Relaxed structures: P21/c ZrO2(11-1) on P2/c ZnWO4(111)

1 cell of ZrO2(11-1) on 1 of ZnWO4(111), with [101] along [10-1]; the film is strained by +0.8% and +0.2% in the plane and −0.3% along its normal. The learned potential PET-MAD placed the film on the substrate, for up to three pairs of terminations. DFT then relaxed up to 6 Å on each side of the interface, with the rest of the substrate held and the rest of the film rigid, and the same atoms of each slab alone.

The interface (104 O, 14 W, 14 Zn and 24 Zr atoms), relaxed in r2SCAN+rVV10:
156
Lattice="6.7971 0 0 -3.2245 6.6099 0 0 0 53.76" pbc="T T F"
O 1.477 5.177 7.24
O 1.612 1.672 8.104
O -0.623 3.363 8.182
O 4.915 1.088 8.607
W -0.049 1.79 8.77
O 3.626 6.224 8.765
Zn -1.629 5.016 8.94
W 1.76 5.603 8.851
Zn 3.259 2.14 9.125
O -0.016 5.888 9.513
O 2.137 3.988 9.621
O 4.613 3.623 10.267
O 0.216 1.984 10.509
O 2.879 1.577 10.983
O 1.833 6.398 11.117
Zn 1.628 3.274 11.534
O -1.826 6.003 11.609
W 0.067 6.542 11.611
O 0.031 4.478 11.878
Zn -0.139 0.627 12.035
W -1.823 3.938 11.995
O 3.156 4.148 12.503
O 5.282 2.303 12.643
O 1.135 1.973 13.139
O 3.483 0.231 13.359
O 2.921 6.532 13.881
O -1.77 4.66 13.998
Zn 4.814 1.545 14.489
W 3.202 4.873 14.503
O 1.377 4.329 14.559
O 3.24 2.772 14.836
W 1.415 2.227 14.892
Zn -0.197 5.555 14.906
O -0.41 2.44 15.397
O 1.696 0.569 15.514
O 4.359 0.259 16.036
O 3.483 5.127 16.255
O -0.652 4.818 16.778
O 1.454 2.947 16.895
W -0.371 3.16 17.399
Zn -1.983 6.441 17.386
O 4.601 2.615 17.456
O -0.332 1.058 17.733
W 4.64 0.513 17.789
Zn 3.028 3.841 17.802
O 2.815 0.726 18.294
O 1.696 5.465 18.41
O -2.438 5.155 18.933
O -0.09 3.413 19.152
O 2.573 3.104 19.675
O 4.679 1.233 19.791
W 2.854 1.446 20.296
Zn 1.241 4.728 20.282
O 1.028 0.901 20.352
O -0.332 5.954 20.629
Zn -0.545 2.127 20.699
W -2.157 5.409 20.686
O 2.815 5.622 21.19
O 4.921 3.751 21.307
O 0.786 3.442 21.83
O 3.147 1.691 22.041
O 5.81 1.374 22.602
O -2.106 6.123 22.705
Zn 4.473 2.968 23.186
W 2.879 6.335 23.233
O 1.048 5.794 23.273
O 2.908 4.221 23.514
Zn 2.704 0.398 23.606
W 1.097 3.691 23.569
O 1.347 2.01 24.125
O -0.764 3.918 24.073
O 3.944 1.716 24.729
O 3.174 6.551 24.987
O 1.106 4.325 25.536
O -1.048 6.251 25.553
Zn 0.872 1.355 25.957
W -0.769 4.546 26.039
O 4.218 4.094 26.223
O -0.74 2.446 26.31
W 4.254 1.842 26.517
Zn 2.525 5.08 26.616
O 4.641 0.202 27.035
O 2.384 2.103 26.971
O -0.207 4.714 27.734
O 4.323 2.52 28.364
O 2.547 4.806 28.653
O 0.331 1.542 28.808
Zr 2.3 2.495 29.119
O 2.486 0.409 29.289
Zr 0.583 5.522 29.578
Zr -2.73 6.188 29.558
Zr -1.153 2.581 29.896
O -1.442 4.623 29.967
O 5.301 0.291 30.221
O 0.846 3.532 30.356
O 3.574 2.594 30.759
O 0.687 0.043 31.47
O 0.313 5.81 31.812
O -0.977 2.351 32.019
Zr 5.509 0.125 32.356
O 2.509 4.689 32.464
Zr 0.527 3.786 32.589
Zr 3.802 3.113 32.726
O 1.832 2.213 32.895
Zr 2.035 0.167 33.029
O -1.468 4.535 33.341
O 4.024 1.089 33.534
O 0.061 0.282 33.907
O 0.729 4.189 34.592
O 3.555 3.374 34.974
O -0.966 6.552 35.154
Zr -1.237 4.306 35.485
O -1.046 2.263 35.64
Zr 3.775 1.361 35.747
Zr 0.264 0.681 35.908
O 1.86 6.389 36.017
Zr 2.052 4.347 36.17
O 1.779 2.101 36.501
O 4.057 5.274 36.68
O 0.085 4.459 37.065
O 3.977 1.757 37.75
O 0.006 0.941 38.133
O 2.282 4.119 38.312
Zr 2.011 1.873 38.643
O -1.023 6.44 38.798
Zr 3.799 5.538 38.905
Zr 0.288 4.858 39.066
O -1.689 3.956 39.175
Zr 5.3 1.914 39.328
O 1.803 6.278 39.659
O 0.507 2.842 39.838
O 3.333 2.026 40.223
O -2.796 5.934 40.908
O 0.029 5.118 41.291
O 5.534 1.674 41.462
Zr 2.035 6.052 41.784
O 2.236 4.024 41.921
Zr 0.254 3.088 42.05
Zr 3.557 2.469 42.244
O 1.577 1.52 42.33
Zr -1.471 6.071 42.476
O -1.709 3.837 42.821
O 3.764 0.398 43.006
O 3.346 6.282 43.402
O 0.511 3.521 44.035
O 3.316 2.664 44.394
O -1.222 5.815 44.572
Zr 3.461 0.671 45.087
Zr -1.459 3.632 45.1
O 5.434 1.563 45.38
Zr -3.201 6.569 45.366
Zr 1.695 3.652 45.635
O 1.556 5.776 45.606
O 1.671 1.349 45.984
O 3.736 4.611 46.068
O -0.059 3.736 46.526

The slab of P2/c ZnWO4(111) alone (56 O, 14 W and 14 Zn atoms), relaxed in r2SCAN+rVV10:
84
Lattice="6.7971 0 0 -3.2245 6.6099 0 0 0 34.56" pbc="T T F"
O 1.477 5.177 6.927
O 1.612 1.672 7.791
O -0.623 3.363 7.869
O 4.915 1.088 8.294
W -0.049 1.79 8.457
W 1.76 5.603 8.538
O 3.626 6.224 8.452
Zn -1.629 5.016 8.627
Zn 3.259 2.14 8.812
O -0.016 5.888 9.2
O 2.137 3.988 9.308
O 4.613 3.623 9.954
O 0.216 1.984 10.196
O 2.879 1.577 10.67
O 1.833 6.398 10.804
Zn 1.628 3.274 11.221
O -1.826 6.003 11.296
W 0.067 6.542 11.298
O 0.031 4.478 11.565
Zn -0.139 0.627 11.722
W -1.823 3.938 11.682
O 3.156 4.148 12.191
O 5.282 2.303 12.33
O 1.135 1.973 12.827
O 3.483 0.231 13.046
O 2.921 6.532 13.568
O -1.77 4.66 13.685
Zn 4.814 1.545 14.176
O 1.377 4.329 14.246
W 3.202 4.873 14.19
O 3.24 2.772 14.523
W 1.415 2.227 14.579
Zn -0.197 5.555 14.593
O -0.41 2.44 15.084
O 1.696 0.569 15.201
O 4.359 0.259 15.723
O 3.483 5.127 15.942
O -0.652 4.818 16.465
O 1.454 2.947 16.582
O 4.601 2.615 17.143
W -0.371 3.16 17.086
Zn -1.983 6.441 17.073
O -0.332 1.058 17.42
W 4.64 0.513 17.476
Zn 3.028 3.841 17.49
O 2.815 0.726 17.981
O 1.696 5.465 18.097
O -2.438 5.155 18.62
O -0.09 3.413 18.839
O 2.573 3.104 19.362
O 4.679 1.233 19.479
O 1.028 0.901 20.04
W 2.854 1.446 19.983
Zn 1.241 4.728 19.97
O -0.332 5.954 20.316
Zn -0.545 2.127 20.386
W -2.157 5.409 20.373
O 2.815 5.622 20.877
O 4.921 3.751 20.994
O 0.786 3.442 21.517
O 3.129 1.692 21.733
O 5.792 1.375 22.234
O -2.114 6.127 22.37
Zn 4.409 3.047 22.848
W 2.863 6.345 22.878
O 1.013 5.8 22.994
Zn 2.636 0.39 23.343
W 0.98 3.736 23.266
O 2.872 4.272 23.27
O -0.787 3.886 23.769
O 1.384 2.088 23.891
O 4.057 1.687 24.371
O 6.452 0.046 24.603
O -1.077 6.291 25.245
O 1.069 4.385 25.367
Zn 1.017 1.549 25.766
Zn 2.68 5.27 25.948
W -0.71 4.677 26.016
W 4.325 1.887 26.111
O 4.226 4.053 26.102
O -0.635 2.581 26.273
O 4.893 0.305 26.684
O 2.664 2.011 26.778
O -0.444 5.107 27.632

The strained slab of P21/c ZrO2(11-1) alone (48 O and 24 Zr atoms), relaxed in r2SCAN+rVV10:
72
Lattice="6.7971 0 0 -3.2245 6.6099 0 0 0 32" pbc="T T F"
O 4.109 2.488 6.891
O 0.31 1.611 7.337
O 2.373 4.853 7.434
O 2.487 0.441 7.803
Zr 2.341 2.569 7.777
O -1.383 4.655 8.035
Zr -2.768 6.258 8.038
Zr 5.496 2.579 8.308
Zr 0.583 5.543 8.317
O 5.277 0.396 8.831
O 0.727 3.544 9.018
O 3.538 2.688 9.376
O -2.517 6.549 10.004
O 0.29 5.818 10.394
O -1.04 2.369 10.602
Zr 5.521 0.146 10.932
O 2.48 4.696 11.073
Zr 0.495 3.743 11.164
Zr 3.794 3.125 11.359
O 1.809 2.192 11.481
Zr 2.014 0.162 11.621
O -1.483 4.545 11.937
O 4.006 1.077 12.123
O 0.052 0.283 12.497
O 0.72 4.191 13.182
O 3.546 3.375 13.565
O -0.975 6.553 13.745
Zr -1.246 4.308 14.076
O -1.056 2.264 14.231
Zr 3.766 1.362 14.338
Zr 0.255 0.683 14.498
O 1.851 6.391 14.607
Zr 2.042 4.349 14.761
O 1.77 2.103 15.092
O 4.047 5.276 15.271
O 0.075 4.46 15.656
O 3.968 1.758 16.341
O -0.004 0.943 16.723
O 2.273 4.121 16.903
Zr 2.002 1.875 17.234
O -1.032 6.442 17.389
Zr 3.79 5.54 17.496
Zr 0.278 4.86 17.657
O -1.698 3.958 17.765
Zr 5.29 1.916 17.919
O 1.793 6.28 18.25
O 0.498 2.843 18.429
O 3.323 2.028 18.814
O -2.806 5.936 19.499
O 0.02 5.12 19.881
O 5.524 1.675 20.052
Zr 2.026 6.053 20.375
O 2.226 4.026 20.512
Zr 0.245 3.09 20.641
Zr 3.547 2.471 20.834
O 1.568 1.521 20.921
Zr -1.48 6.073 21.067
O -1.719 3.838 21.412
O 3.754 0.4 21.597
O 3.337 6.283 21.993
O 0.502 3.522 22.626
O 3.307 2.665 22.985
O -1.232 5.816 23.163
Zr 3.451 0.673 23.678
Zr -1.469 3.634 23.691
O 5.425 1.565 23.971
Zr 3.587 6.571 23.957
Zr 1.686 3.654 24.226
O 1.547 5.777 24.197
O 1.662 1.35 24.575
O 3.727 4.613 24.659
O -0.068 3.738 25.116
